Relaxed structures from a DFT study of F on O's site in amorphous In-Ga-Zn oxide (In:Ga:Zn = 1:3:6)

They can include metastable forms and reference structures, such as a clean host or a free molecule. Learned potentials proposed many of the starting structures, and made any amorphous part.

A periodic cell (FGa21In7O83Zn42, charge +1), relaxed in r2SCAN:
154
Lattice="12.4841 0 0 0 12.4841 0 0 0 12.4841" pbc="T T T"
Zn 1.129 5.005 0.019
Ga 3.601 7.507 0.041
O 0.47 10.803 0.323
Zn 6.185 4.654 0.513
O 9.689 2.656 0.746
Zn 11.172 4.048 0.659
O 2.554 6.054 0.911
Zn 2.227 11.444 0.899
O 8.027 0.213 1.243
O 1.517 0.82 1.181
O 9.52 5.366 1.248
O 11.156 0.35 1.287
In 10.841 7.058 1.257
O 4.767 1.28 1.505
Zn 6.632 1.752 1.453
O 0.407 8.126 1.468
O 5.995 10.354 1.522
Zn 3.823 3.033 1.648
O 4.407 7.654 1.714
Ga 9.591 1.151 1.801
O 0.458 4.305 1.857
O 10.315 8.872 2.106
O 5.187 4.478 2.156
Zn 1.18 6.504 2.311
Ga 0.185 0.335 2.384
Zn 3.891 5.894 2.431
Ga 5.657 8.77 2.396
Zn 7.322 11.32 2.577
Zn 8.841 4.275 2.685
O 7.257 7.938 2.684
O 2.819 11.251 2.719
Zn 4.258 12.427 2.818
O 7.577 2.647 2.88
Ga 1.107 3.283 3.194
O 11.874 6.621 3.225
Ga 8.849 8.81 3.171
In 12.21 9.114 3.17
O 2.945 3.187 3.389
O 12.197 11.314 3.437
O 9.632 0.801 3.637
O 0.189 1.744 3.589
O 6.123 12.441 3.572
O 10.443 3.852 3.712
O 8.625 10.545 3.703
Zn 6.249 3.886 3.758
O 2.646 6.548 3.815
O 5.029 9.145 4.079
Ga 11.544 5.182 4.246
Zn 7.838 1.353 4.289
O 7.766 4.978 4.276
Zn 7.267 6.8 4.302
Zn 1.743 11.117 4.259
Zn 10.313 11.363 4.294
Zn 10.869 2.099 4.394
Zn 3.28 8.417 4.443
O 9.034 7.554 4.49
O 1.524 9.151 4.46
O 0.747 4.408 4.766
O 3.854 0.748 4.857
Ga 3.697 2.619 4.999
O 11.346 8.97 5.09
O 5.424 3.135 5.33
Ga 5.459 12.423 5.276
Ga 1.958 5.837 5.377
Ga 10.354 7.567 5.687
Zn 8.973 4.716 5.826
F 8.492 2.797 5.855
O 10.749 5.698 5.876
O 7.034 0.679 5.961
In 5.911 9.218 5.958
O 1.389 11.669 6.011
O 6.543 7.144 6.108
Zn 0.55 8.777 6.133
O 11.297 2.342 6.205
Zn 0.56 2.995 6.316
O 0.781 6.848 6.339
O 10.222 11.379 6.264
O 2.44 2.512 6.366
O 3.388 5.224 6.362
O 4.017 8.216 6.42
O 4.974 11.086 6.412
Zn 2.565 0.507 6.529
Zn 6.665 2.502 6.725
Zn 4.809 6.426 6.847
Zn 12.139 11.618 6.761
O 7.583 9.828 7.027
In 8.252 11.822 7.068
O 9.786 7.866 7.41
Zn 12.105 5.818 7.47
Zn 10.146 9.74 7.607
O 12.17 9.774 7.645
Zn 2.726 4.059 7.743
Ga 10.8 1.651 7.796
O 8.552 5.126 7.752
In 7.84 7.154 7.806
O 0.78 4.192 7.881
Zn 3.283 8.96 7.949
O 3.803 0.581 8.018
O 12.329 0.581 8.103
O 9.287 0.735 8.219
Ga 4.918 11.606 8.229
O 6.721 2.699 8.576
O 5.738 6.073 8.588
O 6.692 11.923 8.666
O 1.783 8.186 8.792
Zn 5.761 4.234 8.871
O 10.748 3.013 9.025
Ga 9.63 4.491 9.087
O 4.24 10.145 9.092
O 3.847 3.525 9.228
O 11.191 5.638 9.219
Ga 0.491 9.433 9.246
O 9.401 10.448 9.325
Zn 7.371 10.148 9.385
Ga 3.591 1.677 9.489
O 7.336 8.229 9.507
Ga 0.657 0.134 9.697
Zn 6.806 1.133 9.711
In 0.039 3.917 9.837
O 1.423 10.944 9.784
Zn 9.916 12.326 9.813
O 1.871 1.441 10.219
Zn 2.211 6.969 10.18
O 4.987 1.043 10.472
O 1.605 5.192 10.524
In 5.856 7.181 10.489
O 11.908 8.763 10.599
O 11.606 0.113 10.734
Zn 11.277 6.851 10.718
Zn 3.058 10.206 10.675
O 8.989 4.306 10.812
Zn 9.847 9.293 10.901
O 8.423 1.001 10.957
Zn 3.39 4.418 11.013
O 3.992 6.302 11.033
O 6.905 10.935 11.304
O 2.326 8.517 11.56
Ga 8.557 2.764 11.737
O 9.724 7.566 11.74
O 4.982 8.694 11.693
O 0.013 3.256 11.791
O 6.773 6.02 11.919
Zn 8.659 5.957 12.016
O 9.787 10.954 12.03
Ga 8.223 11.932 12.041
O 3.815 11.357 12.145
Zn 4.299 0.925 12.188
Zn 1.428 2.032 12.184
O 3.24 2.964 12.294
O 11.863 5.891 12.315
Zn 0.573 8.96 12.262
Ga 5.439 10.363 12.254
Ga 11.465 11.711 12.34
O 6.856 2.948 12.419

A periodic cell (FGa21In7O83Zn42, charge +1), relaxed in HSE06:
154
Lattice="12.4841 0 0 0 12.4841 0 0 0 12.4841" pbc="T T T"
Zn 1.122 5.009 0.031
Ga 3.61 7.509 0.037
O 0.469 10.804 0.318
Zn 6.19 4.656 0.51
O 9.693 2.643 0.745
Zn 11.178 4.035 0.654
O 2.549 6.068 0.915
Zn 2.224 11.444 0.912
O 8.026 0.214 1.237
O 1.497 0.815 1.17
O 11.148 0.341 1.29
O 9.523 5.362 1.255
In 10.848 7.038 1.268
Zn 6.639 1.761 1.444
O 4.774 1.286 1.501
O 0.402 8.143 1.477
O 5.998 10.337 1.516
Zn 3.827 3.033 1.644
O 4.408 7.663 1.708
Ga 9.588 1.143 1.797
O 0.451 4.268 1.844
O 10.317 8.845 2.095
O 5.182 4.485 2.151
Zn 1.202 6.547 2.322
Ga 0.177 0.337 2.379
Zn 3.892 5.907 2.421
Ga 5.655 8.768 2.403
Zn 7.316 11.317 2.566
Zn 8.847 4.284 2.706
O 7.249 7.937 2.687
O 2.815 11.28 2.73
Zn 4.255 12.455 2.834
O 7.569 2.654 2.882
Ga 8.847 8.798 3.146
Ga 1.106 3.276 3.19
O 11.889 6.605 3.211
In 12.197 9.125 3.161
O 2.938 3.17 3.386
O 12.192 11.311 3.425
O 9.629 0.808 3.63
O 0.183 1.743 3.578
O 6.13 12.433 3.58
O 8.637 10.532 3.663
Zn 6.247 3.891 3.758
O 10.434 3.866 3.754
O 2.658 6.548 3.825
O 5.039 9.133 4.089
Ga 11.557 5.188 4.25
Zn 7.833 1.347 4.276
O 7.755 4.987 4.283
Zn 7.272 6.811 4.317
Zn 1.724 11.11 4.26
Zn 10.298 11.361 4.298
Zn 10.872 2.102 4.395
O 1.517 9.148 4.448
O 9.049 7.539 4.455
Zn 3.28 8.421 4.458
O 0.754 4.408 4.76
O 3.874 0.752 4.863
Ga 3.697 2.617 4.993
O 11.342 8.96 5.072
O 5.415 3.141 5.327
Ga 5.471 12.421 5.28
Ga 1.967 5.833 5.378
Ga 10.338 7.572 5.675
Zn 8.988 4.713 5.816
F 8.495 2.8 5.861
O 10.759 5.714 5.871
O 7.04 0.68 5.958
In 5.912 9.228 5.966
O 1.388 11.682 6.01
O 6.55 7.167 6.122
Zn 0.536 8.76 6.116
O 11.319 2.299 6.207
Zn 0.561 3 6.315
O 0.793 6.841 6.338
O 10.217 11.38 6.267
O 2.443 2.511 6.356
O 3.389 5.235 6.371
O 4.029 8.231 6.434
O 4.977 11.093 6.414
Zn 2.582 0.503 6.525
Zn 6.668 2.504 6.716
Zn 12.145 11.612 6.778
Zn 4.81 6.442 6.863
O 7.576 9.873 7.003
In 8.255 11.843 7.074
O 9.749 7.876 7.382
Zn 12.107 5.812 7.462
Zn 10.136 9.741 7.602
O 12.166 9.758 7.641
Zn 2.723 4.05 7.73
Ga 10.81 1.648 7.805
O 8.567 5.134 7.751
In 7.834 7.134 7.811
O 0.778 4.188 7.886
O 3.807 0.579 8.027
Zn 3.289 8.977 7.959
O 12.32 0.567 8.127
O 9.303 0.728 8.225
Ga 4.926 11.611 8.227
O 6.703 2.7 8.566
O 5.734 6.061 8.598
O 6.692 11.928 8.669
O 1.794 8.189 8.795
Zn 5.732 4.221 8.887
O 10.758 3.031 9.004
Ga 9.632 4.494 9.088
O 4.239 10.165 9.096
O 3.826 3.515 9.231
O 11.188 5.644 9.219
Ga 0.49 9.421 9.238
O 9.401 10.436 9.331
Zn 7.377 10.148 9.379
Ga 3.591 1.667 9.497
O 7.3 8.225 9.474
Ga 0.657 0.122 9.71
Zn 6.801 1.141 9.711
In 0.028 3.946 9.835
O 1.41 10.93 9.782
Zn 9.921 12.311 9.818
O 1.888 1.4 10.236
Zn 2.22 6.979 10.191
O 4.986 1.063 10.487
O 1.59 5.207 10.53
In 5.86 7.172 10.491
O 11.917 8.755 10.597
O 11.609 0.106 10.743
Zn 11.275 6.85 10.728
Zn 3.051 10.217 10.674
O 8.997 4.297 10.809
Zn 9.861 9.296 10.919
O 8.421 1.001 10.962
Zn 3.365 4.419 11.002
O 3.997 6.301 11.038
O 6.909 10.929 11.312
O 2.336 8.521 11.568
Ga 8.565 2.761 11.74
O 9.725 7.562 11.74
O 4.992 8.683 11.687
O 0.006 3.259 11.763
O 6.779 6.018 11.909
Zn 8.665 5.954 12.024
O 9.787 10.964 12.03
Ga 8.221 11.934 12.038
Zn 4.286 0.904 12.194
Zn 1.418 2.039 12.178
O 3.822 11.345 12.152
O 3.219 2.98 12.3
O 11.86 5.895 12.326
Zn 0.58 8.963 12.264
Ga 5.444 10.348 12.252
Ga 11.466 11.712 12.345
O 6.87 2.957 12.418

A periodic cell (Ga21In7O84Zn42), relaxed in r2SCAN:
154
Lattice="12.4841 0 0 0 12.4841 0 0 0 12.4841" pbc="T T T"
Ga 3.581 7.455 0.049
O 6.878 3.024 0.121
O 0.445 10.717 0.549
Zn 6.207 4.755 0.58
Zn 11.165 4.028 0.668
Zn 2.249 11.472 0.726
O 9.704 2.65 0.816
O 1.536 0.815 0.914
O 2.512 6.04 0.934
O 8.076 0.233 1.276
O 9.443 5.366 1.295
In 10.77 7.04 1.329
O 11.286 0.359 1.415
O 4.744 1.353 1.547
O 0.333 8.058 1.519
O 6.185 10.184 1.455
Zn 6.649 1.73 1.581
Zn 3.852 3.124 1.639
O 4.456 7.587 1.667
Ga 9.68 1.111 1.843
O 0.504 4.26 1.833
O 5.214 4.542 2.222
O 10.259 8.836 2.223
Zn 1.074 6.402 2.317
Ga 0.481 0.208 2.375
Ga 5.709 8.684 2.376
Zn 3.83 5.884 2.463
Zn 7.288 11.364 2.585
Zn 8.871 4.188 2.712
O 7.285 7.854 2.762
O 2.311 11.715 2.759
Zn 3.984 0.133 2.885
O 7.573 2.618 3.026
Ga 1.175 3.29 3.203
In 12.199 9.172 3.156
O 11.773 6.512 3.267
Ga 8.804 8.83 3.301
O 3.013 3.288 3.434
O 12.147 11.301 3.523
O 5.8 12.153 3.451
O 0.442 1.659 3.559
O 10.525 3.669 3.646
O 9.716 0.79 3.678
Zn 6.259 3.906 3.815
O 2.544 6.511 3.819
O 8.564 10.582 3.757
O 4.945 9.074 3.998
Zn 11.148 1.96 4.309
O 7.841 4.94 4.339
Ga 11.472 5.067 4.283
Zn 10.289 11.364 4.31
Zn 7.274 6.736 4.37
Zn 3.22 8.339 4.426
Zn 1.585 11.136 4.433
O 1.528 9.188 4.472
Zn 8.243 1.692 4.583
O 8.914 7.697 4.747
O 0.693 4.331 4.803
O 3.9 0.873 4.9
Ga 3.727 2.751 5.092
O 11.386 8.933 5.08
Ga 5.502 12.452 5.192
O 5.465 3.231 5.441
Ga 1.866 5.796 5.392
Ga 10.426 7.53 5.689
O 7.093 0.643 5.866
O 10.68 5.634 5.895
In 5.808 9.196 5.872
Zn 8.84 4.729 6.022
O 6.457 7.128 6.119
O 11.458 1.796 6.188
O 8.74 2.781 6.2
Zn 0.557 8.807 6.162
O 1.351 11.792 6.151
O 3.318 5.19 6.343
O 0.708 6.845 6.34
O 5.004 11.107 6.35
O 10.187 11.332 6.288
O 2.429 2.54 6.417
Zn 0.499 2.876 6.407
O 3.934 8.193 6.372
Zn 2.651 0.55 6.53
Zn 6.787 2.479 6.747
Zn 4.748 6.401 6.848
Zn 12.051 11.914 6.788
O 7.525 9.68 6.956
In 8.204 11.694 7.047
Ga 10.051 2.026 7.373
O 9.971 7.902 7.449
Zn 12.029 5.857 7.507
Zn 10.339 9.778 7.638
In 7.917 7.514 7.662
O 12.307 9.832 7.671
Zn 2.662 4.071 7.784
O 0.693 4.184 7.855
O 8.407 5.397 7.855
Zn 3.247 8.912 7.93
O 3.888 0.571 8.016
O 9.132 0.696 8.213
Ga 4.938 11.552 8.179
O 12.058 0.374 8.431
O 6.704 2.709 8.606
O 5.466 6.059 8.634
O 10.535 3.209 8.693
O 6.698 11.854 8.655
Zn 5.747 4.249 8.832
O 1.785 8.142 8.825
O 4.23 10.103 9.027
Ga 9.497 4.675 9.129
O 3.824 3.508 9.214
O 11.153 5.69 9.277
Ga 0.547 9.443 9.296
O 9.495 10.475 9.332
Ga 3.655 1.658 9.484
O 7.311 8.274 9.498
Zn 7.455 10.192 9.533
Zn 10.36 12.368 9.492
Zn 6.879 1.1 9.688
Ga 0.718 0.065 9.806
In 12.375 3.887 9.763
O 1.5 10.881 9.977
O 1.924 1.429 10.166
Zn 2.188 6.919 10.198
In 5.817 7.182 10.426
O 5.038 1.066 10.51
O 1.547 5.144 10.49
O 11.934 8.769 10.641
Zn 3.196 10.075 10.711
Zn 11.287 6.867 10.798
O 11.705 0.113 10.927
O 8.997 4.341 10.881
O 8.39 1.103 11.01
Zn 3.382 4.41 10.964
Zn 9.921 9.353 10.955
O 3.965 6.288 11.064
O 6.973 11.001 11.326
O 2.298 8.466 11.611
O 4.921 8.747 11.591
O 12.396 3.246 11.699
Ga 8.529 2.801 11.825
O 9.731 7.604 11.796
O 6.746 6.09 11.916
Ga 8.327 12.013 12.023
Zn 1.406 2.102 12.052
Zn 8.631 6.009 12.05
Zn 4.332 0.987 12.219
O 9.814 10.938 12.159
O 3.9 11.339 12.192
O 3.231 3.025 12.299
Zn 0.568 8.929 12.326
Ga 5.53 10.343 12.256
O 11.828 5.867 12.388
Zn 1.116 4.992 12.461
Ga 11.49 11.698 12.476

A periodic cell (FGa21In7O83Zn42, charge -1), relaxed in r2SCAN:
154
Lattice="12.4841 0 0 0 12.4841 0 0 0 12.4841" pbc="T T T"
Zn 1.108 4.986 0.033
Ga 3.615 7.515 0.031
Zn 10.88 4.124 0.112
Zn 6.087 4.638 0.329
O 0.487 10.797 0.321
O 9.54 2.701 0.724
O 2.559 6.108 0.857
Zn 2.244 11.469 0.885
O 11.125 0.371 1.228
O 1.5 0.819 1.175
O 9.506 5.468 1.2
O 8.017 0.134 1.263
In 10.868 7.061 1.26
Zn 6.621 1.669 1.396
O 4.755 1.202 1.477
O 0.423 8.109 1.491
O 5.925 10.396 1.549
Zn 3.792 2.966 1.597
Ga 9.547 1.18 1.734
O 4.408 7.672 1.726
O 0.616 4.451 1.908
O 5.084 4.487 1.954
O 10.331 8.872 2.122
Ga 0.141 0.345 2.34
Zn 1.159 6.436 2.314
Zn 8.867 4.152 2.409
Zn 3.846 5.902 2.387
Ga 5.639 8.792 2.422
Zn 7.327 11.277 2.587
O 7.257 8 2.678
O 2.845 11.215 2.693
O 7.606 2.563 2.788
Zn 4.326 12.342 2.827
Ga 1.114 3.307 3.176
Ga 8.863 8.809 3.183
In 12.212 9.08 3.2
O 2.93 3.116 3.329
O 11.828 6.621 3.256
O 12.191 11.316 3.397
O 0.138 1.786 3.51
Zn 6.216 3.903 3.462
O 9.641 0.793 3.587
O 6.166 12.415 3.623
O 8.64 10.544 3.718
O 10.297 3.869 3.83
O 2.64 6.549 3.811
O 7.719 5.013 3.86
O 5.018 9.175 4.105
Zn 7.799 1.292 4.191
Zn 1.744 11.114 4.214
Ga 11.5 5.186 4.282
Zn 7.285 6.77 4.292
Zn 10.321 11.384 4.266
Zn 10.868 2.071 4.364
O 9.015 7.575 4.514
Zn 3.286 8.398 4.476
O 1.529 9.153 4.481
O 0.721 4.402 4.76
O 3.874 0.701 4.854
Ga 3.728 2.586 4.915
O 5.442 3.116 4.994
O 11.337 8.936 5.109
Ga 5.513 0.029 5.345
Zn 8.875 4.18 5.344
Ga 1.958 5.824 5.373
Ga 10.34 7.514 5.703
O 10.702 5.665 5.905
O 1.355 11.713 5.937
O 7.11 0.803 5.955
In 5.947 9.243 5.968
O 6.581 7.167 6.09
Zn 0.539 8.756 6.145
O 11.322 2.305 6.174
Zn 7.047 2.912 6.232
O 10.235 11.405 6.238
O 2.471 2.506 6.283
Zn 0.587 2.987 6.292
O 3.424 5.234 6.306
O 0.781 6.834 6.329
O 4.063 8.217 6.441
Zn 2.567 0.504 6.49
O 5.057 11.136 6.457
Zn 12.141 11.624 6.746
Zn 4.86 6.391 6.863
O 7.636 9.897 6.998
In 8.262 11.897 7.043
Zn 12.081 5.765 7.426
O 9.797 7.882 7.423
Zn 10.114 9.769 7.56
O 12.167 9.782 7.635
Zn 2.862 4.018 7.668
Ga 10.844 1.669 7.798
F 5.879 2.902 7.755
O 0.851 4.196 7.813
In 7.862 7.177 7.822
Zn 3.342 8.968 7.971
O 3.68 0.5 8.052
O 12.359 0.581 8.093
O 9.316 0.778 8.191
O 8.422 5.212 8.261
Ga 4.934 11.657 8.278
O 5.79 6.059 8.558
O 6.719 12.018 8.669
O 1.817 8.19 8.767
Zn 6.674 4.365 8.907
O 10.845 3.006 9.043
O 4.299 10.15 9.117
O 11.277 5.622 9.214
Ga 0.504 9.418 9.222
O 3.631 3.462 9.279
Ga 9.702 4.453 9.272
O 9.415 10.484 9.314
Zn 7.383 10.219 9.389
Ga 3.542 1.663 9.479
O 7.287 8.315 9.467
Ga 0.643 0.093 9.696
Zn 6.853 1.233 9.676
O 1.442 10.922 9.742
O 7.628 2.97 9.778
In 0.167 3.917 9.772
Zn 9.869 12.387 9.826
Zn 2.221 6.985 10.177
O 1.847 1.354 10.278
O 4.996 0.988 10.377
In 5.825 7.198 10.397
O 1.604 5.236 10.559
O 11.947 8.765 10.593
O 11.593 0.026 10.717
Zn 11.303 6.859 10.682
Zn 3.057 10.233 10.659
Zn 9.873 9.299 10.842
O 8.533 0.847 11.042
Zn 3.407 4.417 10.956
O 3.998 6.316 11.011
O 9.452 4.357 11.117
O 6.916 10.878 11.325
Ga 8.389 2.783 11.514
O 2.35 8.549 11.547
O 6.802 5.892 11.666
O 9.745 7.597 11.692
O 5.022 8.661 11.724
O 0.025 3.275 11.751
Zn 8.637 6.053 12.002
Zn 4.344 0.954 12.119
O 9.808 10.823 12.118
O 3.822 11.36 12.12
Ga 8.263 11.828 12.08
Zn 1.416 2.022 12.168
O 3.248 2.917 12.241
O 11.88 5.933 12.294
Zn 0.598 8.944 12.28
Ga 5.43 10.351 12.257
Ga 11.45 11.658 12.337
O 6.785 2.911 12.443

A periodic cell (FGa21In7O83Zn42, charge -1), relaxed in HSE06:
154
Lattice="12.4841 0 0 0 12.4841 0 0 0 12.4841" pbc="T T T"
Zn 1.106 4.993 0.032
Ga 3.621 7.516 0.022
Zn 10.878 4.117 0.104
Zn 6.1 4.644 0.341
O 0.482 10.792 0.321
O 9.543 2.688 0.715
O 2.561 6.12 0.85
Zn 2.238 11.465 0.897
O 11.119 0.366 1.231
O 1.479 0.812 1.164
O 9.513 5.463 1.206
O 8.017 0.139 1.257
In 10.877 7.041 1.274
Zn 6.63 1.68 1.384
O 4.762 1.216 1.473
O 0.419 8.107 1.498
O 5.94 10.371 1.538
Zn 3.797 2.977 1.592
Ga 9.545 1.177 1.73
O 4.415 7.679 1.712
O 0.637 4.451 1.908
O 5.084 4.492 1.962
O 10.339 8.847 2.112
Ga 0.133 0.349 2.337
Zn 1.166 6.439 2.318
Zn 8.872 4.162 2.429
Zn 3.848 5.917 2.372
Ga 5.646 8.783 2.421
Zn 7.318 11.278 2.576
O 7.26 7.995 2.674
O 2.841 11.246 2.705
O 7.601 2.57 2.787
Zn 4.31 12.387 2.841
Ga 1.115 3.308 3.176
Ga 8.866 8.802 3.16
In 12.207 9.079 3.191
O 2.923 3.092 3.326
O 11.831 6.611 3.25
O 12.189 11.312 3.384
O 0.131 1.794 3.495
Zn 6.217 3.903 3.472
O 9.641 0.802 3.58
O 6.167 12.41 3.624
O 8.653 10.536 3.676
O 10.305 3.878 3.844
O 2.649 6.544 3.816
O 7.712 5.02 3.864
O 5.034 9.149 4.109
Zn 7.798 1.284 4.179
Zn 1.723 11.108 4.214
Ga 11.506 5.193 4.291
Zn 7.297 6.78 4.299
Zn 10.312 11.381 4.268
Zn 10.871 2.076 4.366
O 9.026 7.576 4.492
Zn 3.289 8.396 4.482
O 1.527 9.15 4.469
O 0.725 4.406 4.758
O 3.891 0.703 4.859
Ga 3.723 2.581 4.91
O 5.426 3.124 4.998
O 11.338 8.929 5.092
Ga 5.523 0.016 5.343
Zn 8.863 4.169 5.338
Ga 1.968 5.822 5.375
Ga 10.329 7.525 5.695
O 7.112 0.79 5.949
O 10.722 5.69 5.905
O 1.351 11.725 5.937
In 5.949 9.243 5.971
O 6.593 7.179 6.102
Zn 0.531 8.745 6.129
O 11.333 2.276 6.178
Zn 7.023 2.893 6.239
O 10.232 11.406 6.24
O 2.466 2.5 6.271
Zn 0.584 2.993 6.291
O 3.424 5.242 6.316
O 0.802 6.833 6.332
Zn 2.582 0.498 6.488
O 4.077 8.224 6.45
O 5.056 11.133 6.452
Zn 12.145 11.622 6.765
Zn 4.866 6.398 6.876
O 7.629 9.932 6.968
In 8.265 11.909 7.05
Zn 12.087 5.767 7.42
O 9.766 7.894 7.401
Zn 10.108 9.773 7.561
O 12.165 9.769 7.634
Zn 2.853 4.005 7.655
Ga 10.849 1.67 7.806
F 5.868 2.903 7.771
O 0.842 4.194 7.817
In 7.857 7.171 7.828
Zn 3.348 8.98 7.974
O 3.69 0.497 8.054
O 12.351 0.574 8.117
O 9.331 0.768 8.193
O 8.427 5.224 8.271
Ga 4.942 11.657 8.268
O 5.79 6.053 8.572
O 6.717 12.02 8.669
O 1.827 8.194 8.766
Zn 6.689 4.361 8.902
O 10.849 3.023 9.028
O 4.294 10.168 9.115
O 11.27 5.629 9.213
Ga 0.505 9.404 9.215
O 3.589 3.441 9.275
Ga 9.7 4.454 9.276
O 9.411 10.476 9.322
O 7.248 8.318 9.435
Zn 7.385 10.222 9.396
Ga 3.54 1.648 9.484
Ga 0.641 0.079 9.71
Zn 6.845 1.231 9.7
O 1.428 10.907 9.742
O 7.643 2.966 9.78
In 0.151 3.951 9.768
Zn 9.868 12.379 9.833
Zn 2.234 6.995 10.183
O 1.872 1.294 10.305
O 4.993 1.004 10.393
In 5.831 7.19 10.404
O 1.592 5.252 10.555
O 11.955 8.755 10.589
O 11.593 0.02 10.727
Zn 11.296 6.858 10.693
Zn 3.053 10.241 10.658
Zn 3.386 4.415 10.936
Zn 9.891 9.305 10.86
O 8.527 0.841 11.046
O 4.004 6.315 11.007
O 9.45 4.359 11.116
O 6.917 10.876 11.334
Ga 8.395 2.782 11.513
O 2.355 8.551 11.55
O 0.025 3.282 11.726
O 6.802 5.922 11.696
O 9.746 7.598 11.691
O 5.022 8.659 11.708
Zn 8.643 6.057 12.015
Zn 4.312 0.942 12.124
O 9.808 10.832 12.124
O 3.825 11.35 12.128
Ga 8.261 11.827 12.082
Zn 1.409 2.023 12.157
O 3.23 2.93 12.245
O 11.874 5.931 12.303
Zn 0.605 8.942 12.284
Ga 5.431 10.339 12.256
Ga 11.451 11.659 12.345
O 6.797 2.925 12.438

A periodic cell (Ga21In7O84Zn42), relaxed in r2SCAN:
154
Lattice="12.4841 0 0 0 12.4841 0 0 0 12.4841" pbc="T T T"
O 6.879 3.091 0.044
Zn 10.963 3.971 0.05
Zn 5.924 4.763 0.086
Zn 1.088 5.022 0.113
Ga 3.631 7.396 0.165
O 0.547 10.733 0.315
O 9.61 2.695 0.813
O 2.484 6.07 1.014
Zn 2.252 11.411 0.984
O 11.176 0.334 1.218
O 1.508 0.778 1.25
O 8.014 0.162 1.328
O 9.204 5.562 1.266
In 10.773 6.993 1.276
Zn 6.686 1.796 1.444
O 0.329 8.072 1.457
O 4.844 1.239 1.563
Zn 3.91 3.03 1.63
O 6.023 10.322 1.591
Ga 9.611 1.099 1.744
O 4.302 7.713 1.883
O 0.415 4.433 1.965
O 5.195 4.558 2.043
O 10.245 8.809 2.128
Zn 9.018 4.024 2.337
Ga 0.135 0.335 2.406
Zn 1.129 6.485 2.402
Zn 3.865 5.885 2.501
Ga 5.598 8.788 2.534
Zn 7.321 11.277 2.683
O 2.889 11.244 2.772
O 7.609 2.73 2.912
O 7.152 7.858 2.856
Zn 4.351 12.395 2.93
Ga 1.066 3.303 3.171
Ga 8.805 8.678 3.221
In 12.156 9.079 3.172
O 2.885 3.126 3.292
O 11.794 6.644 3.273
O 12.153 11.301 3.417
O 9.624 0.822 3.607
O 0.072 1.797 3.557
Zn 6.272 3.98 3.568
O 6.213 12.481 3.701
O 8.616 10.426 3.761
O 2.634 6.564 3.87
O 10.164 3.96 3.995
Zn 7.785 1.336 4.225
O 4.994 9.314 4.169
Zn 1.742 11.094 4.25
Ga 11.533 5.19 4.278
Zn 10.275 11.314 4.311
Zn 10.816 2.117 4.428
O 9.092 7.309 4.439
Zn 7.242 6.735 4.48
O 1.463 9.15 4.461
Zn 3.268 8.469 4.551
O 0.728 4.401 4.786
O 3.895 0.749 4.892
Ga 3.591 2.592 4.908
O 7.419 4.856 5.006
O 5.269 3.238 5.084
O 11.277 8.998 5.104
Ga 5.569 0.18 5.439
Ga 1.991 5.832 5.421
Ga 10.353 7.55 5.701
Zn 9.183 4.65 5.837
O 7.156 0.985 6.001
O 10.86 5.725 5.964
In 5.916 9.354 6.049
O 1.345 11.72 5.96
O 6.528 7.343 6.193
Zn 0.517 8.816 6.179
O 10.199 11.508 6.248
O 2.395 2.509 6.317
O 11.185 2.473 6.261
Zn 6 4.409 6.349
O 0.821 6.891 6.318
Zn 0.521 3.059 6.351
O 3.463 5.256 6.368
O 3.977 8.394 6.46
O 5.104 11.26 6.512
Zn 2.553 0.498 6.556
Zn 12.109 11.614 6.74
O 7.7 10.034 7.03
In 8.238 12.054 7.075
Zn 4.609 6.649 7.22
O 9.705 7.856 7.391
Zn 12.234 5.898 7.532
Zn 9.934 9.785 7.535
O 12.01 9.824 7.648
Zn 2.909 4.008 7.716
In 7.857 6.943 7.78
Ga 10.905 1.638 7.865
O 0.938 4.258 7.859
O 8.787 4.944 7.862
O 6.073 5.378 7.945
O 3.734 0.593 8.073
O 12.436 0.592 8.067
Zn 3.349 8.864 8.197
O 9.376 0.785 8.305
Ga 4.91 11.675 8.343
O 1.582 8.234 8.687
O 6.713 11.982 8.724
O 11.034 2.964 9.117
O 4.071 7.121 9.084
Ga 9.902 4.412 9.214
Ga 0.377 9.473 9.23
O 4.286 10.212 9.221
O 3.804 3.454 9.294
O 11.388 5.632 9.269
O 7.13 8.168 9.284
Zn 7.379 10.097 9.267
Zn 6.727 4.372 9.387
O 9.374 10.416 9.389
Ga 3.555 1.66 9.568
Ga 0.648 0.106 9.707
O 7.546 2.786 9.773
In 0.343 3.907 9.819
O 1.409 10.92 9.791
Zn 6.829 1.031 9.877
Zn 9.849 12.295 9.896
Zn 2.294 6.982 9.966
O 1.819 1.423 10.271
In 5.674 7.21 10.401
O 4.954 0.92 10.496
O 1.756 5.278 10.639
Zn 11.319 6.873 10.74
O 11.908 8.781 10.662
Zn 3.017 10.206 10.722
O 11.6 12.48 10.732
Zn 9.852 9.266 10.915
O 9.499 4.237 11.046
Zn 3.462 4.357 11.03
O 6.978 5.616 10.964
O 8.524 0.808 11.151
O 6.925 10.816 11.355
Ga 8.38 2.743 11.494
O 2.436 8.38 11.524
O 9.689 7.529 11.687
O 0.161 3.276 11.785
O 4.492 5.874 11.763
Zn 8.618 5.936 11.909
O 5.084 8.538 11.89
Zn 1.474 1.967 12.245
O 9.826 10.809 12.174
O 3.832 11.272 12.214
Ga 8.245 11.757 12.17
Zn 4.323 0.853 12.253
O 3.293 2.83 12.302
O 11.771 5.815 12.326
Zn 0.685 8.871 12.262
Ga 5.457 10.27 12.314
Ga 11.504 11.594 12.344
